Relaxed surfaces of GaTi36O18 (P-3m1)

Miller indices refer to the conventional cell with roughly a = 3.0 Å, c = 88.8 Å. A slab's termination, or an adsorbate's site, needn't be the most stable one. Unless it was free, the lattice is the bulk crystal's, which may come from another functional.

A (0001) slab (2 Ga, 36 O and 72 Ti atoms), relaxed in r2SCAN with the first 100 atoms held:
110
Lattice="2.9478 0 0 0 5.1058 0 0 0 103.5627" pbc="T T F"
Ti 1.474 0.851 13.046
Ti 0 3.404 13.046
O 0 0 14.367
O 1.474 2.553 14.367
Ti 0 1.702 15.638
Ti 1.474 4.255 15.638
Ti 1.474 0.851 17.862
Ti 0 3.404 17.862
O 0 0 19.165
O 1.474 2.553 19.165
Ti 0 1.702 20.463
Ti 1.474 4.255 20.463
Ti 1.474 0.851 22.682
Ti 0 3.404 22.682
O 0 0 23.981
O 1.474 2.553 23.981
Ti 0 1.702 25.28
Ti 1.474 4.255 25.28
Ti 1.474 0.851 27.504
Ti 0 3.404 27.504
O 0 0 28.799
O 1.474 2.553 28.799
Ti 0 1.702 30.094
Ti 1.474 4.255 30.094
Ti 1.474 0.851 32.32
Ti 0 3.404 32.32
O 0 0 33.616
O 1.474 2.553 33.616
Ti 0 1.702 34.911
Ti 1.474 4.255 34.911
Ti 1.474 0.851 37.136
Ti 0 3.404 37.136
O 0 0 38.432
O 1.474 2.553 38.432
Ti 0 1.702 39.728
Ti 1.474 4.255 39.728
Ti 1.474 0.851 41.953
Ti 0 3.404 41.953
O 0 0 43.248
O 1.474 2.553 43.248
Ti 0 1.702 44.544
Ti 1.474 4.255 44.544
Ti 1.474 0.851 46.77
Ti 0 3.404 46.77
O 0 0 48.065
O 1.474 2.553 48.065
Ti 0 1.702 49.36
Ti 1.474 4.255 49.36
Ti 1.474 0.851 51.585
Ti 0 3.404 51.585
O 0 0 52.882
O 1.474 2.553 52.882
Ti 0 1.702 54.178
Ti 1.474 4.255 54.178
Ti 1.474 0.851 56.402
Ti 0 3.404 56.402
O 0 0 57.698
O 1.474 2.553 57.698
Ti 0 1.702 58.994
Ti 1.474 4.255 58.994
Ti 1.474 0.851 61.219
Ti 0 3.404 61.219
O 0 0 62.515
O 1.474 2.553 62.515
Ti 0 1.702 63.81
Ti 1.474 4.255 63.81
Ti 1.474 0.851 66.036
Ti 0 3.404 66.036
O 0 0 67.331
O 1.474 2.553 67.331
Ti 0 1.702 68.626
Ti 1.474 4.255 68.626
Ti 1.474 0.851 70.851
Ti 0 3.404 70.851
O 0 0 72.148
O 1.474 2.553 72.148
Ti 0 1.702 73.444
Ti 1.474 4.255 73.444
Ti 1.474 0.851 75.668
Ti 0 3.404 75.668
O 0 0 76.964
O 1.474 2.553 76.964
Ti 0 1.702 78.26
Ti 1.474 4.255 78.26
Ti 1.474 0.851 80.486
Ti 0 3.404 80.486
O 0 0 81.781
O 1.474 2.553 81.781
Ti 0 1.702 83.075
Ti 1.474 4.255 83.075
Ti 1.474 0.851 85.3
Ti 0 3.404 85.3
O 0 0 86.599
O 1.474 2.553 86.599
Ti 0 1.702 87.898
Ti 1.474 4.255 87.898
Ti 1.474 0.851 90.116
Ti 0 3.404 90.116
O 0 0 91.414
O 1.474 2.553 91.414
O 0 0.042 7.619
Ti 1.474 4.26 8.478
Ti 0 1.57 8.77
Ga 1.474 2.597 10.877
Ga 0 4.973 10.855
Ti 0 1.716 92.715
Ti 1.474 4.253 92.744
Ti 1.474 0.869 94.88
Ti 0 3.331 95.072
O 1.474 2.452 95.942

A (0 1 -1 13) slab (5 Ga, 90 O and 180 Ti atoms), relaxed in r2SCAN with the first 177 atoms held:
275
Lattice="2.9478 0 0 -1.4739 94.8578 0 0 0 30.7611" pbc="T T F"
Ti 1.474 37.213 11.567
Ti 0 39.596 11.585
O 1.474 56.43 11.657
Ti 0 73.264 11.729
Ti 1.474 75.647 11.747
O 0 5.073 11.762
Ti 1.474 21.89 11.839
O 0 92.464 11.825
Ti 0 24.273 11.858
O 1.474 41.107 11.929
Ti 0 57.941 12.001
Ti 1.474 60.324 12.019
Ti 1.474 6.562 12.114
Ti 0 8.943 12.133
O 0 77.158 12.091
O 1.474 25.785 12.202
Ti 1.474 93.999 12.16
Ti 0 42.618 12.273
Ti 1.474 45 12.292
O 0 61.835 12.363
Ti 1.474 78.668 12.435
O 1.474 10.462 12.474
Ti 0 27.296 12.546
Ti 0 81.05 12.454
Ti 1.474 29.678 12.564
O 0 46.513 12.636
Ti 1.474 63.346 12.707
Ti 0 65.729 12.726
Ti 0 11.975 12.817
Ti 1.474 14.351 12.838
O 1.474 82.565 12.797
O 0 31.19 12.908
Ga 0 1.786 12.989
Ti 1.474 48.025 12.979
Ti 0 50.406 12.999
O 1.474 67.241 13.07
Ti 0 84.079 13.14
O 0 15.866 13.181
Ti 1.474 86.455 13.161
Ti 1.474 32.702 13.252
Ti 0 35.084 13.271
O 1.474 51.918 13.342
Ti 0 68.753 13.414
Ti 1.474 71.134 13.432
Ti 1.474 17.38 13.524
Ti 0 19.762 13.543
O 0 87.969 13.504
O 1.474 36.595 13.615
Ti 0 53.43 13.686
Ti 1.474 55.812 13.705
Ti 0 4.431 13.818
O 0 72.646 13.776
Ti 1.474 89.488 13.845
O 1.474 21.272 13.887
Ti 0 91.869 13.864
Ti 0 38.106 13.959
Ti 1.474 40.489 13.977
O 0 57.323 14.049
Ti 1.474 74.157 14.12
Ti 0 76.54 14.139
O 1.474 5.966 14.153
Ti 0 22.783 14.231
Ti 1.474 25.166 14.249
O 1.474 93.357 14.216
O 0 42.001 14.321
Ti 1.474 58.834 14.393
Ti 0 61.217 14.411
Ti 0 7.455 14.505
Ti 1.474 9.836 14.525
O 1.474 78.051 14.483
Ti 1.474 0.035 14.552
O 0 26.678 14.593
Ti 1.474 43.512 14.665
Ti 0 45.894 14.684
O 1.474 62.729 14.755
Ti 0 79.562 14.827
Ti 1.474 81.943 14.846
O 0 11.355 14.866
Ti 1.474 28.189 14.937
Ti 0 30.571 14.956
O 1.474 47.406 15.027
Ti 0 64.24 15.099
Ti 1.474 66.622 15.118
Ti 1.474 12.868 15.209
Ti 0 15.244 15.23
O 0 83.458 15.189
O 1.474 32.083 15.3
Ga 1.474 2.68 15.381
Ti 0 48.918 15.371
Ti 1.474 51.299 15.39
O 0 68.134 15.461
Ti 1.474 84.973 15.531
O 1.474 16.759 15.573
Ti 0 33.595 15.643
Ti 0 87.349 15.552
Ti 1.474 35.977 15.662
O 0 52.811 15.734
Ti 1.474 69.646 15.805
Ti 0 72.027 15.824
Ti 0 18.273 15.915
Ti 1.474 20.655 15.934
O 1.474 88.862 15.895
O 0 37.488 16.006
Ti 1.474 54.323 16.077
Ti 0 56.705 16.096
Ti 1.474 5.324 16.21
O 1.474 73.539 16.168
Ti 0 90.381 16.236
O 0 22.165 16.278
Ti 1.474 92.762 16.256
Ti 1.474 39 16.35
Ti 0 41.382 16.369
O 1.474 58.216 16.44
O 0 6.859 16.545
Ti 0 75.05 16.512
Ti 1.474 77.434 16.53
Ti 1.474 23.677 16.623
Ti 0 26.06 16.641
O 0 94.251 16.608
O 1.474 42.894 16.712
Ti 0 59.728 16.784
Ti 1.474 62.11 16.803
Ti 0 0.928 16.943
Ti 1.474 8.348 16.897
Ti 0 10.729 16.916
O 0 78.945 16.874
O 1.474 27.571 16.985
Ti 0 44.405 17.057
Ti 1.474 46.787 17.075
O 0 63.622 17.147
Ti 1.474 80.455 17.219
Ti 0 82.837 17.237
O 1.474 12.248 17.257
Ti 0 29.083 17.329
Ti 1.474 31.464 17.348
O 0 48.299 17.419
Ti 1.474 65.133 17.491
Ti 0 67.515 17.509
Ti 0 13.761 17.6
Ti 1.474 16.138 17.621
O 1.474 84.351 17.58
O 0 32.976 17.691
Ga 0 3.573 17.772
Ti 1.474 49.811 17.763
Ti 0 52.192 17.782
O 1.474 69.027 17.853
Ti 0 85.866 17.923
Ti 1.474 88.242 17.944
O 0 17.652 17.964
Ti 1.474 34.488 18.035
Ti 0 36.87 18.054
O 1.474 53.704 18.125
Ti 0 70.539 18.197
Ti 1.474 72.921 18.216
Ti 1.474 19.167 18.307
Ti 0 21.548 18.326
O 0 89.755 18.287
O 1.474 38.381 18.398
Ti 0 55.216 18.469
Ti 1.474 57.599 18.488
Ti 0 6.218 18.601
O 0 74.432 18.559
Ti 1.474 91.274 18.628
Ti 0 93.655 18.647
O 1.474 23.059 18.67
Ti 0 39.893 18.742
Ti 1.474 42.276 18.76
O 0 59.11 18.832
O 1.474 7.753 18.936
Ti 1.474 75.944 18.903
Ti 0 78.327 18.922
O 0 0.286 19
Ti 0 24.57 19.014
Ti 1.474 26.953 19.032
O 0 43.787 19.104
Ti 1.474 60.621 19.176
Ti 0 63.004 19.194
Ti 0 7.346 7.532
O 1.474 8.733 7.549
Ti 1.474 28.053 7.979
O 0 29.445 7.977
Ti 0 10.074 8.105
Ti 1.474 12.598 8.16
O 0 14.042 8.241
Ti 1.474 30.787 8.539
Ti 0 33.314 8.59
O 1.474 34.758 8.668
Ti 1.474 15.434 8.801
Ti 0 17.961 8.84
O 1.474 19.403 8.937
Ti 0 36.152 9.225
Ti 1.474 38.686 9.274
O 1.474 4.067 9.438
O 0 40.131 9.38
Ti 0 2.629 9.47
Ti 0 20.81 9.497
Ti 1.474 23.318 9.528
Ti 0 5.562 9.662
Ti 1.474 8.087 9.728
O 0 24.731 9.778
Ti 1.474 41.539 9.925
Ti 0 44.085 9.982
O 0 9.597 10.128
Ti 1.474 26.262 10.061
O 1.474 45.534 10.087
Ti 0 28.81 10.163
Ti 1.474 11.109 10.444
Ti 0 13.513 10.443
Ga 1.474 0.752 10.581
O 1.474 30.319 10.56
Ti 0 46.946 10.63
Ti 1.474 49.499 10.69
O 1.474 14.988 10.819
O 0 50.956 10.801
Ti 0 31.831 10.878
Ti 1.474 34.234 10.872
Ti 0 16.499 11.145
Ti 1.474 18.902 11.14
O 0 35.708 11.246
Ti 0 70.476 11.217
O 1.474 71.857 11.235
Ti 1.474 52.386 11.337
Ti 0 54.927 11.413
Ti 1.474 3.568 11.549
O 0 20.379 11.517
Ti 1.474 91.138 11.661
Ti 0 9.079 19.1
Ti 1.474 1.791 19.212
O 1.474 79.838 19.244
Ti 1.474 45.289 19.349
Ti 0 47.831 19.424
O 0 28.36 19.526
Ti 1.474 29.741 19.544
O 1.474 64.509 19.515
Ti 0 81.315 19.621
Ti 1.474 83.718 19.616
Ti 0 65.983 19.889
Ti 1.474 68.386 19.883
O 0 85.229 19.942
O 1.474 49.261 19.96
Ti 0 50.718 20.071
Ti 1.474 53.271 20.131
Ga 1.474 4.608 20.18
O 0 69.898 20.201
Ti 1.474 86.704 20.318
Ti 0 89.108 20.317
Ti 1.474 71.407 20.598
O 1.474 90.62 20.633
O 0 54.683 20.674
Ti 0 73.954 20.7
Ti 1.474 56.132 20.779
Ti 0 58.678 20.836
O 1.474 75.485 20.983
Ti 0 92.13 21.033
Ti 1.474 94.655 21.099
Ti 0 76.899 21.233
O 1.474 1.292 21.323
Ti 0 2.73 21.291
Ti 1.474 79.407 21.264
O 1.474 60.086 21.382
Ti 0 61.531 21.488
Ti 1.474 64.065 21.536
O 0 80.814 21.824
Ti 1.474 82.256 21.921
Ti 0 84.783 21.961
O 0 65.459 22.093
Ti 1.474 66.903 22.171
Ti 0 69.43 22.222
O 1.474 86.175 22.52
Ti 0 87.619 22.601
Ti 1.474 90.143 22.656
O 1.474 70.772 22.784
Ti 0 72.164 22.782
O 0 91.483 23.212
Ti 1.474 92.871 23.229
